Relaxed structures from a DFT study of a vacancy of O next to interstitial H in Al2O3 (R-3c)

They can include metastable forms and reference structures, such as a clean host or a free molecule. Learned potentials proposed many of the starting structures, and made any amorphous part.

A periodic cell (Al76HO113, charge -1), relaxed in HSE06:
190
Lattice="4.7529 10.9763 -4.3267 7.1293 -9.6043 -4.3267 -11.8822 -1.372 -4.3267" pbc="T T T"
O -0.738 -1.487 -11.902
O 1.635 0.12 -11.923
O -0.919 1.37 -11.888
Al 0.021 -0.007 -11.041
Al -0.05 -2.779 -10.574
Al -2.381 1.375 -10.576
Al 2.6 1.071 -10.274
H 2.462 -0.721 -10.198
O -1.664 -5.386 -9.733
O -3.858 -4.122 -9.741
O 0.905 -4.144 -9.737
O 3.106 -2.95 -9.71
O -1.699 -2.882 -9.736
O -4.037 -1.261 -9.74
O 5.492 -1.261 -9.746
O -1.491 0.019 -9.723
O 0.777 1.197 -9.708
O -4.03 1.264 -9.735
O 5.643 1.34 -9.716
O -1.634 2.852 -9.735
O 3.115 2.858 -9.725
O -3.825 4.117 -9.735
O 0.921 4.1 -9.736
O -1.643 5.377 -9.734
O 0.516 -1.356 -9.646
Al -4.763 -5.493 -8.896
Al -0.017 -5.501 -8.89
Al 2.254 -1.498 -8.894
Al -2.391 -1.379 -8.896
Al 7.123 -1.358 -8.893
Al -4.75 2.747 -8.894
Al 0.026 2.714 -8.909
Al 4.776 2.743 -8.903
Al -2.373 6.863 -8.883
Al 4.712 0.046 -8.486
Al -4.743 -8.232 -8.415
Al 2.377 -4.165 -8.414
Al -2.396 -4.129 -8.408
Al -4.76 0.002 -8.418
Al -0.034 -0.025 -8.406
Al 9.507 0.001 -8.413
Al -2.363 4.113 -8.414
Al 2.391 4.11 -8.424
Al -4.742 8.248 -8.376
O -0.881 -9.597 -7.609
O -3.124 -8.304 -7.64
O -0.723 -6.754 -7.57
O -5.489 -6.744 -7.578
O -3.303 -5.497 -7.566
O 1.45 -5.499 -7.567
O -5.488 -4.225 -7.573
O -0.74 -4.234 -7.57
O 4.024 -4.239 -7.568
O 1.629 -2.676 -7.56
O -3.12 -2.64 -7.57
O 6.391 -2.632 -7.578
O -5.679 -1.374 -7.575
O 3.797 -1.373 -7.625
O 8.574 -1.372 -7.575
O -3.117 -0.114 -7.569
O 1.64 -0.129 -7.587
O 6.384 -0.11 -7.58
O -5.484 1.486 -7.573
O -0.728 1.477 -7.572
O 8.772 1.487 -7.578
O -3.294 2.741 -7.577
O 1.462 2.735 -7.574
O 6.222 2.769 -7.555
O -5.479 4.003 -7.574
O -0.72 3.999 -7.571
O 4.033 4.018 -7.566
O 8.785 4.012 -7.566
O -7.873 5.593 -7.568
O -3.103 5.597 -7.573
O 1.651 5.594 -7.572
O -5.681 6.86 -7.555
O -0.917 6.859 -7.575
O -0.956 -1.38 -7.538
O 4.047 1.513 -7.537
O -3.091 8.138 -7.541
Al 4.737 -2.732 -6.753
Al -7.124 -6.853 -6.729
Al -2.386 -6.939 -6.741
Al 2.384 -6.856 -6.728
Al -0.02 -2.758 -6.719
Al 9.478 -2.753 -6.727
Al -4.763 -2.747 -6.729
Al -7.138 1.371 -6.728
Al -2.377 1.367 -6.734
Al 2.384 1.366 -6.733
Al 7.119 1.372 -6.742
Al -4.755 5.48 -6.725
Al -0.001 5.488 -6.733
Al 4.758 5.492 -6.728
Al -2.31 9.676 -6.699
Al 2.453 -9.577 -6.255
Al -4.741 -5.498 -6.254
Al 4.757 -5.484 -6.251
Al 2.373 -1.369 -6.263
Al 7.112 -1.368 -6.259
Al -4.756 2.73 -6.253
Al 0.004 2.743 -6.259
Al -0.013 -5.5 -6.247
Al -7.139 -1.367 -6.239
Al -2.383 -1.376 -6.247
Al -9.511 2.733 -6.245
Al 4.754 2.755 -6.247
Al -2.391 6.874 -6.244
Al 2.377 6.858 -6.248
Al 7.135 6.867 -6.245
O 3.148 -8.089 -5.415
O 5.677 -6.853 -5.408
O 0.936 -6.849 -5.405
O -1.651 -5.603 -5.404
O 3.109 -5.586 -5.407
O 7.841 -5.584 -5.437
O -8.774 -4.003 -5.395
O -4.026 -4.008 -5.406
O 0.72 -4.01 -5.402
O 5.472 -3.997 -5.412
O -1.461 -2.75 -5.399
O -6.209 -2.741 -5.404
O 3.29 -2.738 -5.419
O -8.779 -1.479 -5.4
O -4.023 -1.487 -5.407
O 0.727 -1.487 -5.413
O 5.463 -1.478 -5.42
O -6.385 0.113 -5.424
O -1.647 0.11 -5.407
O 3.102 0.111 -5.418
O -8.578 1.372 -5.421
O -3.823 1.365 -5.415
O 0.923 1.367 -5.415
O 5.673 1.378 -5.402
O -6.403 2.631 -5.412
O -1.643 2.63 -5.414
O 3.102 2.636 -5.402
O -4.026 4.188 -5.405
O 0.728 4.227 -5.413
O 5.482 4.236 -5.402
O -1.457 5.488 -5.413
O 3.298 5.49 -5.406
O 0.727 6.751 -5.409
O 5.484 6.752 -5.401
O 3.114 8.338 -5.41
O 0.949 9.6 -5.413
Al 4.774 -8.227 -4.559
Al -2.377 -4.127 -4.565
Al 2.375 -4.111 -4.566
Al -4.748 0 -4.57
Al 0.003 -0.003 -4.565
Al 4.749 0.004 -4.566
Al -2.372 4.111 -4.571
Al 2.374 4.118 -4.565
Al 4.76 8.242 -4.56
Al -9.512 0.024 -4.482
Al 2.388 -6.852 -4.085
Al -4.748 -2.745 -4.085
Al 0.003 -2.747 -4.082
Al 4.751 -2.74 -4.094
Al -7.117 1.373 -4.094
Al -2.366 1.375 -4.091
Al 2.374 1.375 -4.086
Al -0.005 5.491 -4.093
Al 4.751 5.489 -4.085
O -5.45 1.273 -3.266
O -0.722 1.262 -3.251
O 4.023 1.259 -3.25
O 1.647 2.857 -3.252
O -0.922 4.115 -3.253
O 1.642 5.376 -3.253
O 1.655 -5.369 -3.24
O -0.917 -4.115 -3.239
O 3.832 -4.109 -3.244
O -3.098 -2.86 -3.245
O 1.653 -2.851 -3.241
O -5.444 -1.25 -3.248
O -0.719 -1.262 -3.246
O 4.022 -1.26 -3.245
O -3.27 0.001 -3.245
O 1.459 -0.001 -3.249
O -3.096 2.856 -3.248
O 3.83 4.119 -3.247
Al -2.357 -1.381 -2.401
Al 2.379 -1.363 -2.382
Al 0.003 2.745 -2.4
Al 0.014 0.009 -1.915
O 0.923 -1.375 -1.083
O -1.637 -0.11 -1.081
O 0.727 1.49 -1.093

A periodic cell (Al76HO113, charge -3), relaxed in HSE06:
190
Lattice="4.7529 10.9763 -4.3267 7.1293 -9.6043 -4.3267 -11.8822 -1.372 -4.3267" pbc="T T T"
O 1.594 0.073 -12.011
O -0.738 -1.487 -11.9
O -0.919 1.37 -11.893
Al 0.071 0.008 -11.062
Al -0.045 -2.768 -10.577
Al -2.369 1.365 -10.577
H 2.578 -0.707 -10.196
Al 2.685 0.915 -9.822
O -1.669 -5.379 -9.73
O -3.86 -4.119 -9.738
O 0.902 -4.137 -9.741
O -1.699 -2.884 -9.735
O 3.096 -2.926 -9.709
O 0.537 -1.351 -9.659
O -4.039 -1.265 -9.739
O 5.498 -1.277 -9.719
O -1.516 -0.005 -9.716
O 0.717 1.186 -9.713
O -4.009 1.269 -9.724
O 5.69 1.384 -9.667
O -1.634 2.853 -9.734
O 3.16 2.865 -9.687
O -3.817 4.12 -9.736
O 0.933 4.084 -9.735
O -1.631 5.374 -9.733
Al -4.761 -5.495 -8.895
Al -0.017 -5.486 -8.89
Al -2.415 -1.396 -8.893
Al 7.118 -1.354 -8.892
Al 0.026 2.702 -8.906
Al -4.736 2.752 -8.893
Al 4.84 2.772 -8.857
Al -2.374 6.862 -8.887
Al 2.245 -1.437 -8.823
Al 4.72 0.061 -8.526
Al -4.736 -8.233 -8.432
Al 2.38 -4.151 -8.416
Al -2.401 -4.138 -8.402
Al -4.765 0.003 -8.414
Al -0.1 -0.049 -8.408
Al 9.508 0.006 -8.408
Al -2.35 4.111 -8.408
Al 2.414 4.098 -8.415
Al -4.741 8.245 -8.41
O -3.128 -8.278 -7.684
O -5.483 -6.745 -7.579
O -0.715 -6.747 -7.574
O -3.3 -5.505 -7.56
O 1.455 -5.496 -7.572
O -5.49 -4.233 -7.574
O -0.746 -4.236 -7.568
O 4.029 -4.237 -7.57
O -3.145 -2.655 -7.57
O 6.394 -2.638 -7.568
O -5.679 -1.385 -7.584
O 3.78 -1.385 -7.589
O 8.579 -1.372 -7.573
O -3.132 -0.117 -7.556
O 6.398 -0.114 -7.573
O -5.481 1.506 -7.584
O -0.75 1.476 -7.574
O 8.773 1.49 -7.577
O -3.29 2.746 -7.573
O 1.477 2.706 -7.577
O -5.467 4.019 -7.571
O -0.707 3.99 -7.575
O 8.809 4.022 -7.569
O 4.053 4.052 -7.552
O -7.869 5.602 -7.565
O -3.095 5.586 -7.571
O 1.654 5.588 -7.57
O -5.679 6.858 -7.567
O -0.909 6.854 -7.574
O -3.082 8.098 -7.598
O 1.621 -2.715 -7.541
O -1.006 -1.42 -7.545
O 4.254 1.587 -7.456
O 6.295 2.835 -7.53
O 1.364 -0.293 -7.364
Al 2.498 1.136 -7.284
Al 4.731 -2.727 -6.75
Al -7.157 1.367 -6.765
Al -2.439 9.739 -6.775
Al -2.369 -6.995 -6.731
Al -7.112 -6.853 -6.724
Al 2.387 -6.854 -6.731
Al -4.779 -2.753 -6.725
Al -0.03 -2.765 -6.707
Al 9.482 -2.749 -6.722
Al -2.376 1.371 -6.724
Al 7.11 1.391 -6.744
Al -4.747 5.496 -6.722
Al -0.003 5.475 -6.731
Al 4.766 5.507 -6.718
Al 2.436 -9.581 -6.26
Al -4.722 -5.511 -6.255
Al 4.766 -5.481 -6.258
Al -7.146 -1.354 -6.262
Al 7.108 -1.363 -6.263
Al -9.513 2.732 -6.256
Al -4.756 2.74 -6.257
Al -0.016 -5.507 -6.248
Al -2.397 -1.386 -6.243
Al 2.33 -1.389 -6.197
Al 0.058 2.699 -6.243
Al 4.739 2.784 -6.181
Al -2.391 6.903 -6.241
Al 2.373 6.861 -6.244
Al 7.142 6.871 -6.248
O 7.834 -5.568 -5.454
O -6.346 0.132 -5.498
O 3.11 0.115 -5.478
O -8.572 1.392 -5.465
O 3.169 -8.08 -5.43
O 0.959 -6.83 -5.405
O 5.68 -6.846 -5.409
O -1.649 -5.604 -5.4
O 3.121 -5.576 -5.407
O -8.77 -4.014 -5.412
O -4.033 -4.016 -5.402
O 0.709 -4.029 -5.393
O 5.472 -3.996 -5.411
O -1.483 -2.765 -5.397
O 3.284 -2.75 -5.401
O -6.21 -2.74 -5.416
O -8.781 -1.494 -5.437
O -4.03 -1.493 -5.4
O 5.464 -1.481 -5.421
O -1.659 0.098 -5.403
O -3.823 1.372 -5.415
O 5.703 1.394 -5.375
O -1.642 2.629 -5.414
O -6.394 2.655 -5.419
O -4.023 4.199 -5.404
O 0.731 4.236 -5.417
O 5.499 4.265 -5.387
O -1.458 5.491 -5.416
O 3.304 5.514 -5.398
O 0.728 6.753 -5.406
O 5.489 6.762 -5.401
O 3.11 8.339 -5.404
O 0.952 9.601 -5.413
O 0.695 -1.547 -5.34
O 0.856 1.377 -5.337
O 3.141 2.704 -5.343
Al 4.783 -8.225 -4.562
Al -2.387 -4.137 -4.562
Al 2.366 -4.113 -4.559
Al -4.758 0.002 -4.575
Al -0.002 -0.002 -4.555
Al 4.733 0.015 -4.588
Al -2.365 4.111 -4.579
Al 2.383 4.13 -4.562
Al 4.76 8.251 -4.562
Al -9.491 0.021 -4.439
Al -7.097 1.409 -4.15
Al 2.358 1.402 -4.232
Al 2.423 -6.833 -4.087
Al -4.763 -2.736 -4.073
Al -0.008 -2.748 -4.065
Al 4.751 -2.742 -4.095
Al -2.368 1.375 -4.089
Al -0.003 5.493 -4.096
Al 4.761 5.504 -4.078
O -7.932 0.036 -3.472
O 4.019 -1.265 -3.265
O 1.457 0 -3.269
O -5.44 1.288 -3.283
O 4.015 1.253 -3.285
O -3.095 2.864 -3.252
O 1.648 2.876 -3.259
O -0.92 4.116 -3.259
O 1.644 5.392 -3.256
O 1.666 -5.357 -3.236
O -0.922 -4.109 -3.23
O 3.843 -4.113 -3.242
O -3.106 -2.861 -3.238
O 1.655 -2.86 -3.239
O -0.738 -1.264 -3.235
O -5.468 -1.241 -3.247
O -3.278 -0.002 -3.247
O -0.751 1.257 -3.222
O 3.843 4.158 -3.233
Al -2.364 -1.377 -2.393
Al 2.376 -1.348 -2.404
Al 0.019 2.739 -2.413
Al 0.023 0.015 -1.918
O 0.916 -1.395 -1.119
O -1.634 -0.112 -1.073
O 0.728 1.5 -1.106

A periodic cell (Al76HO113, charge -3), relaxed in HSE06:
190
Lattice="4.7529 10.9763 -4.3267 7.1293 -9.6043 -4.3267 -11.8822 -1.372 -4.3267" pbc="T T T"
O 1.498 0.098 -12.113
O -0.748 -1.494 -11.896
O -0.931 1.378 -11.889
Al 0.06 0.012 -11.059
Al -0.036 -2.756 -10.574
Al -2.373 1.362 -10.576
H 2.581 -0.75 -10.451
Al 2.693 0.812 -9.87
O -1.66 -5.374 -9.736
O -3.852 -4.12 -9.732
O 0.911 -4.127 -9.739
O -1.691 -2.878 -9.733
O 3.117 -2.926 -9.713
O -4.031 -1.263 -9.737
O 0.553 -1.339 -9.654
O 5.453 -1.276 -9.704
O -1.493 0.01 -9.717
O 0.77 1.177 -9.693
O -4.019 1.263 -9.731
O 5.658 1.366 -9.672
O -1.63 2.847 -9.734
O 3.127 2.854 -9.675
O -3.82 4.109 -9.737
O 0.926 4.084 -9.734
O -1.632 5.368 -9.735
Al -4.756 -5.496 -8.889
Al -0.011 -5.472 -8.889
Al -2.388 -1.379 -8.895
Al 2.33 -1.397 -8.9
Al 7.082 -1.343 -8.888
Al -4.743 2.746 -8.897
Al 0.038 2.694 -8.909
Al 4.788 2.731 -8.886
Al -2.377 6.856 -8.902
Al 4.614 0 -8.471
Al -4.742 -8.237 -8.436
Al -2.398 -4.134 -8.401
Al 2.38 -4.126 -8.41
Al -4.759 0.001 -8.419
Al -0.026 -0.039 -8.384
Al 9.501 -0.004 -8.409
Al -2.352 4.109 -8.412
Al 2.407 4.096 -8.418
Al -4.74 8.267 -8.37
O -3.13 -8.271 -7.7
O -5.486 -6.751 -7.58
O -0.714 -6.741 -7.576
O -3.296 -5.506 -7.561
O 1.456 -5.486 -7.571
O -5.485 -4.24 -7.565
O -0.74 -4.228 -7.57
O 4.026 -4.246 -7.56
O 1.63 -2.667 -7.555
O -3.129 -2.646 -7.569
O 6.4 -2.647 -7.554
O -5.672 -1.382 -7.583
O 8.572 -1.371 -7.569
O -3.122 -0.116 -7.563
O 6.375 -0.122 -7.56
O -5.476 1.507 -7.593
O -0.742 1.484 -7.57
O 8.766 1.483 -7.578
O -3.288 2.742 -7.576
O 1.463 2.725 -7.561
O -5.469 4.017 -7.576
O -0.713 3.997 -7.57
O 8.785 4.01 -7.567
O -7.868 5.598 -7.567
O -3.095 5.576 -7.575
O 1.653 5.591 -7.569
O -5.679 6.858 -7.567
O -0.901 6.852 -7.576
O -3.052 8.075 -7.643
O -0.974 -1.399 -7.54
O 3.826 -1.43 -7.473
O 4.095 1.547 -7.465
O 6.242 2.791 -7.533
O 4.041 4.037 -7.548
O 1.458 -0.157 -7.332
Al 2.391 1.324 -6.754
Al -7.143 1.378 -6.763
Al -2.475 9.772 -6.81
Al -2.368 -7.008 -6.729
Al -7.115 -6.865 -6.727
Al 2.381 -6.856 -6.73
Al -4.768 -2.752 -6.725
Al -0.011 -2.756 -6.713
Al 4.753 -2.762 -6.707
Al 9.486 -2.741 -6.724
Al -2.375 1.367 -6.731
Al 7.107 1.367 -6.747
Al -4.742 5.495 -6.724
Al -0.003 5.486 -6.731
Al 4.755 5.5 -6.723
Al 2.411 -9.591 -6.256
Al -4.722 -5.512 -6.254
Al 4.754 -5.493 -6.253
Al 7.11 -1.368 -6.255
Al -9.517 2.747 -6.258
Al -4.746 2.744 -6.262
Al 0.012 2.738 -6.253
Al -2.383 6.906 -6.26
Al -0.019 -5.506 -6.246
Al -7.14 -1.353 -6.24
Al -2.385 -1.385 -6.246
Al 2.366 -1.388 -6.234
Al 4.755 2.765 -6.228
Al 2.366 6.864 -6.245
Al 7.136 6.86 -6.246
O 7.828 -5.562 -5.462
O -6.322 0.144 -5.52
O -8.573 1.412 -5.49
O 3.149 -8.091 -5.423
O 5.668 -6.852 -5.411
O 0.94 -6.844 -5.403
O -1.65 -5.605 -5.399
O 3.109 -5.59 -5.404
O -8.776 -4.026 -5.417
O -4.026 -4.015 -5.404
O 0.714 -4.026 -5.399
O 5.473 -4.012 -5.402
O -1.472 -2.76 -5.398
O 3.285 -2.764 -5.371
O -6.197 -2.741 -5.422
O -8.786 -1.498 -5.442
O -4.019 -1.49 -5.402
O 0.712 -1.532 -5.354
O 5.485 -1.496 -5.38
O -1.646 0.106 -5.411
O 3.103 0.11 -5.39
O -3.816 1.373 -5.419
O 0.91 1.4 -5.363
O 5.687 1.381 -5.385
O -1.645 2.635 -5.412
O 3.102 2.647 -5.391
O -6.391 2.669 -5.431
O -4.023 4.202 -5.405
O 0.729 4.238 -5.414
O 5.487 4.246 -5.396
O -1.457 5.492 -5.415
O 3.294 5.502 -5.407
O 5.482 6.749 -5.401
O 0.719 6.761 -5.403
O 3.105 8.338 -5.406
O 0.94 9.598 -5.412
Al 4.77 -8.229 -4.56
Al -2.383 -4.134 -4.564
Al 2.365 -4.121 -4.555
Al -4.754 0.003 -4.575
Al 0.005 -0.004 -4.563
Al 4.752 -0.003 -4.562
Al -2.372 4.12 -4.573
Al 2.378 4.124 -4.57
Al 4.76 8.25 -4.563
Al -9.497 0.032 -4.455
Al -7.086 1.433 -4.168
Al 2.391 -6.857 -4.088
Al -4.764 -2.734 -4.074
Al -0.004 -2.746 -4.071
Al 4.746 -2.748 -4.074
Al -2.371 1.374 -4.091
Al 2.369 1.382 -4.094
Al -0.005 5.5 -4.093
Al 4.76 5.502 -4.087
O -7.91 0.048 -3.561
O -5.471 -1.238 -3.253
O 1.451 -0.003 -3.253
O -5.441 1.294 -3.289
O -0.738 1.261 -3.25
O 4.025 1.261 -3.265
O 1.646 2.878 -3.263
O -0.923 4.116 -3.26
O 3.839 4.14 -3.27
O 1.648 5.39 -3.257
O 1.656 -5.373 -3.237
O -0.923 -4.11 -3.233
O 3.839 -4.127 -3.234
O -3.106 -2.859 -3.24
O 1.65 -2.871 -3.239
O -0.74 -1.26 -3.244
O 4.025 -1.266 -3.243
O -3.279 0 -3.247
O -3.097 2.858 -3.249
Al -2.368 -1.374 -2.396
Al 2.377 -1.371 -2.381
Al 0.007 2.745 -2.412
Al 0.02 0.009 -1.91
O 0.905 -1.414 -1.137
O -1.64 -0.111 -1.077
O 0.719 1.519 -1.135

A periodic cell (Al76HO113, charge -1), relaxed in DD-r2SCAN (32.2% exact exchange):
190
Lattice="4.7188 10.8976 -4.2966 7.0782 -9.5354 -4.2966 -11.797 -1.3622 -4.2966" pbc="T T T"
O -0.734 -1.476 -11.818
O 1.616 0.121 -11.847
O -0.913 1.361 -11.806
Al 0.019 -0.006 -10.963
Al -0.05 -2.759 -10.5
Al -2.365 1.365 -10.503
Al 2.578 1.065 -10.215
H 2.431 -0.709 -10.132
O -1.652 -5.348 -9.664
O -3.831 -4.093 -9.672
O 0.897 -4.114 -9.668
O -1.687 -2.861 -9.668
O -4.008 -1.253 -9.671
O 5.457 -1.253 -9.677
O -1.482 0.019 -9.655
O -4.001 1.256 -9.666
O -1.623 2.832 -9.666
O 3.092 2.834 -9.657
O -3.799 4.088 -9.667
O 0.913 4.071 -9.667
O -1.631 5.34 -9.665
O 3.083 -2.923 -9.642
O 0.512 -1.348 -9.576
O 0.771 1.19 -9.642
O 5.604 1.331 -9.645
Al -4.729 -5.454 -8.832
Al -0.017 -5.462 -8.827
Al 2.241 -1.481 -8.834
Al -2.374 -1.369 -8.832
Al 7.073 -1.349 -8.829
Al -4.716 2.727 -8.83
Al 0.025 2.694 -8.846
Al 4.741 2.723 -8.838
Al -2.357 6.815 -8.819
Al -4.711 -8.173 -8.356
Al 2.359 -4.132 -8.355
Al -4.726 0.002 -8.359
Al 4.679 0.047 -8.426
Al 9.438 0.001 -8.355
Al -2.347 4.084 -8.355
Al 2.373 4.079 -8.365
Al -2.379 -4.099 -8.349
Al -0.034 -0.025 -8.348
Al -4.709 8.19 -8.32
O -3.102 -8.244 -7.584
O 3.771 -1.362 -7.57
O -0.88 -9.532 -7.546
O -5.45 -6.696 -7.524
O -0.719 -6.707 -7.516
O -3.279 -5.458 -7.513
O 1.439 -5.459 -7.513
O -5.449 -4.195 -7.52
O -0.736 -4.203 -7.517
O 3.994 -4.207 -7.515
O 1.617 -2.655 -7.508
O -3.099 -2.622 -7.517
O 6.345 -2.614 -7.524
O -5.638 -1.364 -7.52
O -0.949 -1.369 -7.485
O 8.513 -1.362 -7.521
O -3.096 -0.113 -7.515
O 1.629 -0.127 -7.534
O 6.338 -0.109 -7.526
O -5.446 1.475 -7.518
O -0.723 1.466 -7.519
O 4.018 1.502 -7.483
O 8.708 1.476 -7.524
O -3.27 2.722 -7.523
O 1.452 2.715 -7.521
O 6.178 2.75 -7.501
O -5.441 3.975 -7.52
O -0.716 3.97 -7.518
O 4.003 3.99 -7.513
O 8.721 3.985 -7.512
O -7.817 5.552 -7.514
O -3.081 5.557 -7.519
O 1.638 5.553 -7.518
O -5.641 6.812 -7.502
O -0.91 6.809 -7.522
O -3.069 8.08 -7.489
Al -2.37 -6.888 -6.691
Al -7.073 -6.804 -6.68
Al 2.365 -6.807 -6.679
Al -4.729 -2.727 -6.681
Al -0.02 -2.738 -6.672
Al 4.703 -2.712 -6.704
Al 9.41 -2.733 -6.679
Al -7.087 1.361 -6.679
Al -2.361 1.358 -6.686
Al 2.368 1.356 -6.685
Al 7.067 1.362 -6.693
Al -4.722 5.441 -6.676
Al -0.002 5.448 -6.685
Al 4.723 5.453 -6.679
Al -2.292 9.602 -6.645
Al 2.434 -9.509 -6.211
Al -4.707 -5.458 -6.21
Al -0.013 -5.46 -6.203
Al 4.722 -5.444 -6.208
Al -7.089 -1.358 -6.196
Al -2.366 -1.366 -6.203
Al 2.356 -1.36 -6.221
Al 7.061 -1.358 -6.215
Al -9.443 2.713 -6.201
Al -4.722 2.711 -6.209
Al 0.004 2.723 -6.216
Al 4.72 2.735 -6.203
Al -2.373 6.825 -6.201
Al 2.359 6.808 -6.204
Al 7.083 6.818 -6.202
O 3.125 -8.032 -5.376
O 0.927 -6.8 -5.366
O 5.635 -6.804 -5.369
O -1.64 -5.563 -5.366
O 3.086 -5.545 -5.369
O 7.785 -5.544 -5.397
O -8.711 -3.975 -5.357
O -3.998 -3.98 -5.368
O 0.715 -3.981 -5.364
O 5.432 -3.969 -5.373
O -6.165 -2.721 -5.366
O -1.451 -2.731 -5.361
O 3.266 -2.718 -5.381
O -8.717 -1.467 -5.362
O -3.994 -1.476 -5.368
O 0.721 -1.476 -5.375
O 5.424 -1.466 -5.381
O -6.342 0.111 -5.382
O -1.635 0.109 -5.369
O 3.08 0.109 -5.379
O -8.518 1.361 -5.38
O -3.797 1.355 -5.376
O 0.915 1.357 -5.377
O 5.631 1.368 -5.363
O -6.357 2.612 -5.373
O -1.632 2.612 -5.375
O 3.079 2.618 -5.363
O -3.998 4.16 -5.366
O 0.723 4.196 -5.374
O 5.442 4.205 -5.363
O -1.447 5.449 -5.374
O 3.273 5.45 -5.367
O 0.722 6.703 -5.37
O 5.445 6.705 -5.363
O 3.092 8.278 -5.371
O 0.942 9.531 -5.374
Al 4.739 -8.167 -4.526
Al -2.36 -4.098 -4.532
Al 2.357 -4.081 -4.533
Al -9.447 0.022 -4.453
Al -4.714 0 -4.536
Al 0.002 -0.002 -4.533
Al 4.714 0.004 -4.532
Al -2.356 4.082 -4.538
Al 2.356 4.088 -4.531
Al 4.725 8.182 -4.527
Al 2.37 -6.803 -4.056
Al -4.714 -2.725 -4.056
Al 0.002 -2.727 -4.054
Al 4.716 -2.72 -4.066
Al -7.069 1.36 -4.062
Al -2.35 1.366 -4.063
Al 2.357 1.365 -4.058
Al 4.716 5.449 -4.056
Al -0.006 5.452 -4.064
O 1.642 -5.331 -3.217
O -0.911 -4.086 -3.216
O 3.805 -4.079 -3.221
O -3.076 -2.839 -3.221
O 1.64 -2.83 -3.219
O -0.715 -1.253 -3.224
O 3.992 -1.251 -3.221
O -5.406 -1.242 -3.224
O -3.246 0.001 -3.222
O 1.448 -0.001 -3.226
O -5.414 1.264 -3.241
O -0.718 1.254 -3.228
O 3.993 1.251 -3.226
O -3.076 2.835 -3.224
O 1.634 2.836 -3.228
O -0.915 4.086 -3.23
O 3.802 4.089 -3.222
O 1.63 5.338 -3.229
Al -2.341 -1.371 -2.382
Al 2.361 -1.354 -2.365
Al 0.002 2.725 -2.382
Al 0.013 0.008 -1.903
O 0.915 -1.365 -1.076
O -1.626 -0.108 -1.073
O 0.721 1.48 -1.086
